Relaxed structures: I41/amd Sn(110) on P6/mmm HfB2(0001)

4 cells of Sn(110) on 6 of HfB2(0001), with [001] along [11-20]; the film is strained by −1.4% and −1.7% in the plane and +1.3% along its normal. The learned potential PET-MAD placed the film on the substrate, for up to three pairs of terminations. DFT then relaxed up to 6 Å on each side of the interface, with the rest of the substrate held and the rest of the film rigid, and the same atoms of each slab alone.

The interface (B48Hf24Sn24), relaxed in r2SCAN+rVV10:
96
Lattice="3.1328 0 0 0 16.2784 0 0 0 38.4" pbc="T T F"
B 1.568 0.901 6.796
B 0.004 1.806 6.797
B 0.001 3.614 6.796
B 1.57 4.519 6.797
B 1.568 6.327 6.796
B 0.004 7.232 6.797
B 0.001 9.04 6.796
B 1.57 9.945 6.797
B 1.568 11.754 6.796
B 0.004 12.658 6.797
B 0.001 14.467 6.796
B 1.57 15.371 6.797
Hf 1.566 2.711 8.4
Hf 3.132 5.424 8.4
Hf 1.566 8.137 8.4
Hf 3.132 10.85 8.4
Hf 1.566 13.563 8.4
Hf 3.132 16.276 8.4
B 1.567 0.902 10.148
B 0 1.806 10.149
B 0.001 3.616 10.148
B 1.567 4.52 10.149
B 1.567 6.329 10.148
B 0 7.233 10.149
B 0.001 9.042 10.148
B 1.567 9.946 10.149
B 1.567 11.755 10.148
B 0 12.659 10.149
B 0.001 14.468 10.148
B 1.567 15.372 10.149
Hf 0 0 11.869
Hf 1.566 2.713 11.869
Hf 0 5.426 11.869
Hf 1.566 8.139 11.869
Hf 0 10.852 11.869
Hf 1.566 13.565 11.869
B 1.566 0.904 13.607
B 0 1.809 13.607
B 0 3.617 13.607
B 1.566 4.522 13.607
B 1.566 6.33 13.607
B 0 7.235 13.607
B 0 9.043 13.607
B 1.566 9.948 13.607
B 1.566 11.757 13.607
B 0 12.661 13.607
B 0 14.47 13.607
B 1.566 15.374 13.607
Hf 3.128 0.004 15.343
Hf 1.565 2.713 15.344
Hf 0.003 5.425 15.341
Hf 1.569 8.141 15.342
Hf 0 10.852 15.342
Hf 1.562 13.565 15.339
B 1.558 0.907 17.09
B 3.129 1.81 17.098
B 0.002 3.619 17.092
B 1.573 4.524 17.08
B 1.574 6.334 17.071
B 0.007 7.237 17.075
B 0.004 9.044 17.084
B 1.568 9.949 17.093
B 1.563 11.757 17.085
B 3.126 12.662 17.075
B 3.121 14.475 17.07
B 1.555 15.378 17.076
Hf 1.548 13.573 18.744
Hf 1.567 2.724 18.796
Hf 0.017 5.436 18.756
Hf 1.575 8.133 18.77
Hf 3.132 10.861 18.789
Hf 3.111 16.266 18.78
Sn 1.46 0.756 21.198
Sn 1.65 4.871 21.178
Sn 0.016 8.862 21.185
Sn 3.056 12.943 21.158
Sn 1.409 2.832 23.248
Sn 2.508 6.836 23.332
Sn 0.163 10.912 23.278
Sn 2.839 15.083 23.261
Sn 2.048 0.809 25.4
Sn 0.467 4.864 25.402
Sn 2.061 8.94 25.411
Sn 0.21 13.036 25.447
Sn 2.662 2.864 27.478
Sn 1.096 6.934 27.478
Sn 2.662 11.004 27.478
Sn 1.096 15.073 27.478
Sn 0.311 0.83 29.633
Sn 1.878 4.899 29.633
Sn 0.311 8.969 29.633
Sn 1.878 13.039 29.633
Sn 1.102 2.862 31.657
Sn 2.668 6.932 31.657
Sn 1.102 11.001 31.657
Sn 2.668 15.071 31.657

The strained slab of I41/amd Sn(110) alone (Sn24), relaxed in r2SCAN+rVV10:
24
Lattice="3.1328 0 0 0 16.2784 0 0 0 24" pbc="T T F"
Sn 0.945 0.475 6.791
Sn 2.516 4.542 6.791
Sn 0.941 8.616 6.79
Sn 2.509 12.686 6.791
Sn 1.033 2.669 8.793
Sn 2.585 6.738 8.791
Sn 1.024 10.808 8.793
Sn 2.595 14.879 8.794
Sn 2.356 0.701 10.935
Sn 0.796 4.77 10.934
Sn 2.36 8.838 10.935
Sn 0.789 12.909 10.935
Sn 2.684 2.855 13.017
Sn 1.118 6.925 13.017
Sn 2.684 10.994 13.017
Sn 1.118 15.064 13.017
Sn 0.334 0.821 15.172
Sn 1.9 4.89 15.172
Sn 0.334 8.96 15.172
Sn 1.9 13.029 15.172
Sn 1.124 2.853 17.196
Sn 2.691 6.922 17.196
Sn 1.124 10.992 17.196
Sn 2.691 15.062 17.196
